Relaxed surfaces of LaAcAl2O6 (P4/mmm)

Miller indices refer to the conventional cell with roughly a = 5.4 Å, c = 3.8 Å. A slab's termination, or an adsorbate's site, needn't be the most stable one. Unless it was free, the lattice is the bulk crystal's, which may come from another functional.

A (101) slab (4 Ac, 8 Al, 4 La and 24 O atoms), relaxed in r2SCAN with the first 12 atoms held:
40
Lattice="5.4118 0 0 0 6.6254 0 0 0 28.2879" pbc="T T F"
O 1.337 4.42 12.565
O 4.075 4.42 12.565
Al 0 3.302 13.354
La 0 6.615 13.354
O 2.706 6.615 13.354
O 1.337 2.184 14.144
O 4.075 2.184 14.144
Al 2.706 1.092 14.915
O 0 4.404 14.915
Ac 2.706 4.404 14.915
O 1.337 -0.001 15.687
O 4.075 -0.001 15.687
O 2.707 4.341 7.605
Ac 2.707 6.448 8.531
O 0 6.318 8.829
Al 2.706 3.218 8.876
O 1.361 2.192 9.382
O 4.053 2.193 9.383
Al 0.001 1.068 10.112
O 2.706 4.436 10.237
La 0 4.464 10.311
O 1.357 6.612 11.044
O 4.055 6.612 11.044
Ac 2.707 2.133 11.804
O 0.001 2.196 11.77
Al 2.706 5.529 11.805
La 0.006 2.265 16.441
O 2.726 2.195 16.507
Al 0.001 5.505 16.453
O 1.305 4.358 17.215
O 4.082 4.399 17.281
O 0.017 0 17.974
Ac 2.728 6.614 18.04
Al 2.713 3.322 18.17
O 1.356 2.172 18.877
O 4.093 2.22 18.902
Al 0.007 1.164 19.371
O 2.532 4.617 19.48
La 0.13 4.55 19.609
O 5.399 6.558 20.554

A (102) slab (12 Ac, 24 Al, 12 La and 72 O atoms), relaxed in r2SCAN:
120
Lattice="10.8237 0 0 0 11.4787 0 0 0 26.6119" pbc="T T F"
O 2.938 1.777 7.162
O 2.427 6.069 7.943
Al 2.948 0.331 8.07
La 0.234 6.362 8.144
O 4.493 10.867 8.312
O 1.548 10.783 8.435
Ac 2.948 3.71 8.528
O 9.791 10.96 8.643
O 0.081 3.771 8.729
O 5.546 3.559 8.88
Ac 8.034 3.768 8.919
Al 0.146 9.628 8.945
Al 5.317 9.411 9.004
O 9.592 8.241 9.068
O 6.849 8.484 9.116
O 1.333 8.205 9.204
O 4.089 8.254 9.376
Al 2.82 6.951 9.537
La 0.076 1.215 9.602
O 2.837 1.189 9.732
O 7.939 1.425 9.677
Al 8.104 7.206 9.725
O 9.33 5.764 9.784
La 5.459 1.321 9.893
O 6.803 5.825 10.107
O 4.018 5.661 10.192
O 1.243 5.775 10.235
Ac 8.251 10.292 10.439
Al 0.106 4.336 10.538
Al 5.422 4.494 10.537
O 5.554 10.235 10.607
O 0.16 10.049 10.738
Ac 2.754 10.096 10.682
O 9.502 3.199 10.954
O 1.418 3.126 11.062
O 4.156 3.108 11.082
O 6.835 3.288 11.152
O 8.227 7.75 11.444
Al 2.77 1.877 11.512
Al 8.165 1.936 11.509
La 5.397 7.547 11.487
O 2.719 7.638 11.516
La 0.111 7.637 11.553
O 9.569 0.665 11.819
O 1.401 0.626 11.988
O 4.13 0.595 11.968
O 6.776 0.712 12.003
Ac 2.732 5.077 12.349
O 10.781 5.068 12.344
O 5.417 5.105 12.395
Ac 8.175 5.13 12.385
Al 0.051 10.828 12.436
Al 5.48 10.829 12.44
O 4.148 9.5 12.877
O 6.801 9.601 12.893
O 9.52 9.603 12.876
O 1.41 9.531 12.979
La 0.044 2.505 13.282
O 2.843 2.529 13.32
La 5.456 2.586 13.33
O 8.255 2.562 13.292
Al 8.169 8.358 13.257
Al 2.757 8.212 13.355
O 6.822 7.038 13.633
O 1.389 6.969 13.719
O 4.108 6.967 13.736
O 9.56 7.069 13.735
Al 0.069 5.74 14.172
Al 5.463 5.741 14.175
Ac 2.763 11.439 14.227
O 0.005 11.464 14.217
O 5.369 0.022 14.268
Ac 8.144 0.014 14.263
O 1.365 4.378 14.609
O 6.812 4.464 14.624
O 9.542 4.496 14.644
O 4.157 4.426 14.793
Al 2.753 3.155 15.103
Al 8.182 3.214 15.1
La 5.522 8.932 15.059
O 8.131 8.932 15.096
La 10.809 9.022 15.125
O 2.815 8.819 15.168
O 1.423 1.803 15.46
O 9.568 1.982 15.53
O 6.83 1.964 15.55
O 4.09 1.891 15.658
O 5.572 6.521 15.873
Ac 8.166 6.474 15.93
O 0.142 6.334 16.005
Al 0.01 0.596 16.075
Al 5.518 0.755 16.074
Ac 2.84 6.277 16.173
O 6.655 10.794 16.377
O 9.43 10.908 16.42
O 1.391 10.744 16.505
La 0.047 3.77 16.719
O 3.918 10.805 16.828
O 2.527 3.666 16.935
O 8.249 3.902 16.88
Al 2.692 9.363 16.887
La 5.488 3.876 17.01
Al 8.231 9.619 17.075
O 9.501 8.315 17.236
O 6.745 8.364 17.408
O 1.437 8.085 17.496
O 4.18 8.328 17.544
Al 10.729 7.158 17.608
Ac 2.622 1.323 17.693
O 0.134 1.531 17.732
Al 5.558 6.941 17.667
O 5.493 1.32 17.883
O 4.379 5.609 17.969
Ac 8.36 1.381 18.084
O 6.959 5.786 18.177
O 9.905 5.703 18.3
Al 8.36 4.76 18.542
La 5.645 10.207 18.468
O 7.838 10.5 18.669
O 8.35 3.314 19.45

A (101) slab (4 Ac, 8 Al, 4 La and 24 O atoms), relaxed in r2SCAN with the first 15 atoms held:
40
Lattice="5.4118 0 0 0 6.6254 0 0 0 27.5165" pbc="T T F"
O 1.337 2.215 11.793
O 4.075 2.215 11.793
Al 0 1.097 12.583
La 0 4.41 12.583
O 2.706 4.41 12.583
O 1.337 6.605 13.373
O 4.075 6.605 13.373
O 0 2.199 14.144
Ac 2.706 2.199 14.144
Al 2.706 5.512 14.144
O 1.337 4.42 14.915
O 4.075 4.42 14.915
Al 0 3.302 15.705
La 0 6.615 15.705
O 2.706 6.615 15.705
Al 2.706 1.027 7.947
Ac 2.706 4.389 7.914
O 0 4.127 8.069
O 1.386 6.581 8.682
O 4.026 6.581 8.682
O 2.706 2.27 9.399
Al 0 5.494 9.384
La 0 2.234 9.5
O 1.363 4.401 10.274
O 4.049 4.401 10.274
Al 2.706 3.324 11.042
O 0 6.606 11.02
Ac 2.706 6.591 11.029
O 1.309 2.174 16.495
O 4.103 2.174 16.495
O 0 4.386 17.243
Ac 2.706 4.36 17.342
Al 2.706 1.091 17.373
O 1.307 6.623 18.094
O 4.105 6.623 18.094
Al 0 5.553 18.619
O 2.706 2.34 18.703
La 0 2.248 18.757
O 0.764 4.362 19.795
O 4.648 4.362 19.795

A (100) slab (6 Ac, 12 Al, 6 La and 36 O atoms), relaxed in r2SCAN with the first 24 atoms held:
60
Lattice="5.4118 0 0 0 7.6441 0 0 0 32.0355" pbc="T T F"
O 1.337 1.911 13.312
O 4.075 1.911 13.312
O 1.337 5.733 13.312
O 4.075 5.733 13.312
La 0 0 14.649
O 2.706 0 14.649
Al 2.706 1.911 14.649
La 0 3.822 14.649
O 2.706 3.822 14.649
Al 2.706 5.733 14.649
O 1.337 1.911 15.986
O 4.075 1.911 15.986
O 1.337 5.733 15.986
O 4.075 5.733 15.986
O 0 0 17.355
Ac 2.706 0 17.355
Al 0 1.911 17.355
O 0 3.822 17.355
Ac 2.706 3.822 17.355
Al 0 5.733 17.355
O 1.337 1.911 18.724
O 4.075 1.911 18.724
O 1.337 5.733 18.724
O 4.075 5.733 18.724
O 0.978 1.911 8.201
O 4.433 5.733 8.201
O 2.706 0 9.146
O 2.706 3.822 9.146
La 0 0 9.159
La 0 3.822 9.159
Al 2.454 1.911 9.275
Al 2.957 5.733 9.275
O 4.11 1.911 10.362
O 1.302 5.733 10.362
O 1.424 1.911 10.746
O 3.988 5.733 10.746
O 0 0 11.93
Ac 2.706 0 11.938
Al 0.022 1.911 11.944
O 0 3.822 11.93
Ac 2.706 3.822 11.938
Al 5.39 5.733 11.944
La 0 0 20.055
O 2.706 0 20.091
Al 2.728 1.911 20.073
La 0 3.822 20.055
O 2.706 3.822 20.091
Al 2.684 5.733 20.073
O 4.163 1.911 21.22
O 1.249 5.733 21.22
O 1.42 1.911 21.619
O 3.992 5.733 21.619
O 0 0 22.74
Al 5.197 1.911 22.666
O 0 3.822 22.74
Al 0.215 5.733 22.666
Ac 2.706 0 22.894
Ac 2.706 3.822 22.894
O 3.843 1.911 23.86
O 1.568 5.733 23.86

A (111) slab (4 Ac, 8 Al, 4 La and 24 O atoms), relaxed in r2SCAN with the first 16 atoms held:
40
Lattice="6.6254 0 0 2.2049 6.2478 0 0 0 26.617" pbc="T T F"
O 6.615 4.681 11.941
Ac 0.005 0.004 11.956
Al 3.318 0.004 11.956
O 2.226 1.575 11.972
Al 1.108 3.128 11.956
La 4.421 3.128 11.956
O 4.41 0.804 13.309
O 6.631 2.348 13.309
O 2.226 3.892 13.309
O 4.421 5.472 13.309
O 4.41 3.121 14.645
O 0.021 0.015 14.676
La 2.216 1.568 14.661
Al 5.528 1.568 14.661
Al 3.318 4.692 14.661
Ac 6.631 4.692 14.661
O 6.8 2.551 8.205
O 4.668 5.564 8.205
Ac 2.187 1.548 9.099
O 4.325 3.06 9.216
La 6.559 4.641 9.193
O 8.75 6.191 9.167
Al 5.662 1.676 9.333
Al 3.465 4.782 9.333
O 4.392 0.759 10.455
O 2.178 3.889 10.455
O 6.56 2.329 10.749
O 4.38 5.411 10.749
O 4.344 0.785 15.869
O 2.185 3.835 15.869
O 6.616 2.309 16.161
O 4.379 5.47 16.161
Al 3.461 0.115 17.287
Al 1.26 3.225 17.287
O 6.544 4.63 17.4
La 8.783 6.214 17.449
O 2.117 1.498 17.469
Ac 4.395 3.11 17.497
O 4.677 0.883 18.411
O 2.389 4.116 18.411
